Relaxed surfaces of Mn5BeB2 (I4/mcm)

Miller indices refer to the conventional cell with roughly a = 5.4 Å, c = 10.2 Å. A slab's termination, or an adsorbate's site, needn't be the most stable one. Unless it was free, the lattice is the bulk crystal's, which may come from another functional.

A (211) slab (20 B, 10 Be and 50 Mn atoms, net moment 89.4 μB), relaxed in r2SCAN with the first 30 atoms held:
80
Lattice="6.4322 0 0 -0.6301 10.0769 0 0 0 25.9615" pbc="T T F"
Mn 5.033 6.587 10.81
Mn 6.388 0.488 11.019
Mn 4.034 3.811 11.105
Be 6.117 2.784 11.328
Mn 0.867 8.175 11.475
B 0.547 6.038 11.579
B 5.182 8.575 11.643
Mn 1.724 4.214 11.926
B 4.068 9.929 12.209
B 2.901 2.389 12.273
Mn 2.581 0.252 12.377
Be 3.763 5.643 12.524
Mn 5.846 4.616 12.747
Mn 3.492 7.939 12.833
Mn 4.847 1.84 13.042
Mn 5.802 7.072 13.122
Mn 0.955 2.226 13.203
Mn 1.68 6.205 13.412
Mn 5.758 9.527 13.498
Be 1.409 8.501 13.721
Mn 3.221 3.815 13.868
B 2.901 1.677 13.972
B 1.104 4.215 14.036
Mn 3.448 9.93 14.319
B -0.01 5.568 14.602
B 4.625 8.105 14.666
Mn 4.305 5.968 14.77
Be 6.117 1.282 14.917
Mn 1.768 0.255 15.14
Mn 5.846 3.578 15.226
Mn 4.128 2.904 6.935
B -0.004 8.577 7.511
Mn 4.358 9.005 7.538
B 5.226 0.983 7.585
Be 6.139 4.334 7.679
Mn 1.657 3.054 7.981
Mn 1.866 5.689 8.045
Mn 5.901 6.648 7.971
Mn 0.738 0.457 8.148
Mn 3.341 0.922 8.456
Mn 4.165 4.844 8.736
Mn 1.642 8.189 8.661
Be 3.806 7.178 8.908
Mn 5.558 2.459 9.035
B 5.27 0.327 9.241
B 3.455 2.853 9.302
Mn 5.785 8.579 9.553
B 2.374 4.17 9.825
Mn 0.274 4.63 9.9
B 0.547 6.781 9.896
Be 1.381 10.004 10.104
Mn 3.462 8.969 10.351
Mn 1.77 2.21 10.458
Mn 2.496 6.184 10.6
Mn 4.09 1.362 10.749
Mn 0.136 7.569 15.438
Mn 1.716 2.698 15.502
Mn 2.678 7.953 15.633
Mn 4.031 1.857 15.793
Mn 1.709 5.177 15.883
Be 3.779 4.135 16.143
B 4.62 7.358 16.346
Mn 4.909 9.524 16.345
B 2.797 9.968 16.422
Mn 5.818 5.565 16.682
B 2.341 1.194 16.971
B 0.542 3.747 16.989
Mn 0.274 1.6 17.222
Be 1.374 6.95 17.329
Mn 1.023 9.285 17.515
Mn 3.528 5.948 17.582
Mn 2.436 3.125 17.832
Mn 5.088 3.619 18.061
Mn 3.338 8.42 18.146
Mn 4.151 0.973 18.255
Mn 5.703 7.478 18.255
B 0.533 3.066 18.634
Be 5.453 9.777 18.597
Mn 0.804 5.123 18.7
B 5.179 5.556 18.731

A (103) slab (32 B, 16 Be and 80 Mn atoms, net moment 153.6 μB), relaxed in r2SCAN:
128
Lattice="5.5031 0 0 0 19.4289 0 0 0 25.9193" pbc="T T F"
Mn 3.734 8.496 7.115
Mn 3.681 4.144 7.245
Be 2.843 6.419 7.21
Mn 0.995 7.772 7.528
B 0.592 0.965 7.645
B 3.443 10.643 7.57
Mn 3.765 17.401 7.587
Mn 2.719 0.327 7.719
Mn 0.044 10.146 7.79
Mn 4.579 12.455 8.042
B 2.196 9.574 8.141
Mn 1.708 2.608 8.162
B 4.905 19.25 8.172
Mn 4.565 1.891 8.613
Mn 1.9 11.663 8.625
Mn 1.741 15.873 8.616
Be 5.499 4.106 8.717
Mn 4.543 6.186 8.654
Be 2.684 13.832 8.668
Mn 1.809 5.427 9.011
B 4.875 8.253 8.987
B 2.106 17.958 9.001
Mn 4.518 15.128 9.052
Mn 2.756 7.753 9.314
Mn -0.001 17.474 9.309
Mn 0.963 0.26 9.582
Mn 3.759 9.989 9.61
B 0.675 7.178 9.65
B 3.39 16.892 9.702
Mn 3.657 3.836 10.037
Mn 0.982 9.309 9.97
Mn 3.691 19.031 10.011
Be 2.729 1.735 10.124
Be 0.023 11.473 10.075
Mn 0.933 13.583 10.127
B 3.385 5.964 10.446
Mn 0.926 3.113 10.537
Mn 3.686 12.83 10.492
B 0.626 15.676 10.475
Mn 5.499 5.403 10.782
Mn 2.739 15.13 10.805
Mn 4.562 7.681 11.025
B 2.086 4.86 11.121
Mn 1.8 17.415 11.059
B 4.832 14.577 11.166
Mn 4.546 1.508 11.525
Mn 1.798 6.967 11.481
Be 2.746 9.089 11.491
Mn 1.806 11.214 11.518
Mn 4.547 16.688 11.502
Be 5.483 18.824 11.541
B 4.833 3.62 11.883
B 2.093 13.336 11.906
Mn 1.79 0.766 11.975
Mn 4.544 10.504 11.963
Mn 2.735 3.063 12.231
Mn 5.494 12.781 12.245
Mn 3.696 5.346 12.488
Mn 0.937 15.066 12.522
B 0.636 2.509 12.583
B 3.398 12.229 12.579
Mn 0.934 4.623 12.938
Be 5.498 6.751 12.947
Mn 0.935 8.883 12.943
Mn 3.687 14.332 12.976
Be 2.746 16.465 12.972
Mn 3.686 18.592 12.981
B 3.388 1.278 13.336
B 0.646 10.987 13.34
Mn 3.689 8.15 13.398
Mn 0.944 17.87 13.431
Mn 5.487 0.724 13.688
Mn 2.742 10.435 13.674
Mn 4.542 3.021 13.944
B 2.082 0.167 14.036
B 4.845 9.88 14.013
Mn 1.793 12.711 13.957
Mn 1.794 2.278 14.394
Be 2.732 4.392 14.378
Mn 1.796 6.528 14.417
Mn 4.557 12.001 14.401
Be 5.498 14.127 14.428
Mn 4.55 16.249 14.438
B 2.081 8.639 14.754
B 4.838 18.355 14.799
Mn 4.551 5.801 14.86
Mn 1.81 15.535 14.895
Mn 5.491 8.086 15.114
Mn 2.747 17.812 15.137
Mn 3.678 0.674 15.382
B 3.378 7.539 15.444
Mn 0.935 10.385 15.428
B 0.633 17.251 15.473
Be 5.48 2.051 15.795
Mn 3.685 9.633 15.792
Be 2.775 11.743 15.845
Mn 0.939 4.185 15.908
Mn 3.734 13.907 15.95
Mn 0.906 19.379 15.882
B 0.638 6.324 16.218
Mn 3.714 3.527 16.337
Mn 1.007 13.226 16.31
B 3.427 16.038 16.269
Mn 2.751 5.741 16.611
Mn 0.004 15.463 16.605
B 4.858 5.257 16.918
Mn 1.766 8.087 16.867
B 2.123 14.963 16.932
Mn 4.561 17.788 16.908
Be 2.748 19.109 17.202
Mn 1.813 1.896 17.306
Mn 4.493 7.343 17.303
Be 5.435 9.384 17.251
Mn 4.652 11.553 17.294
Mn 1.791 17.03 17.265
B 2.153 3.966 17.748
Mn 4.46 1.179 17.757
B 4.947 13.641 17.778
Mn 1.828 10.76 17.877
Mn 2.796 13.069 18.13
Mn 5.471 3.46 18.2
B 3.343 2.822 18.274
Mn 1.013 5.814 18.333
B 0.691 12.572 18.349
Mn 3.747 15.444 18.391
Be 0.091 16.796 18.71
Mn 0.929 19.071 18.674
Mn 0.983 14.719 18.804
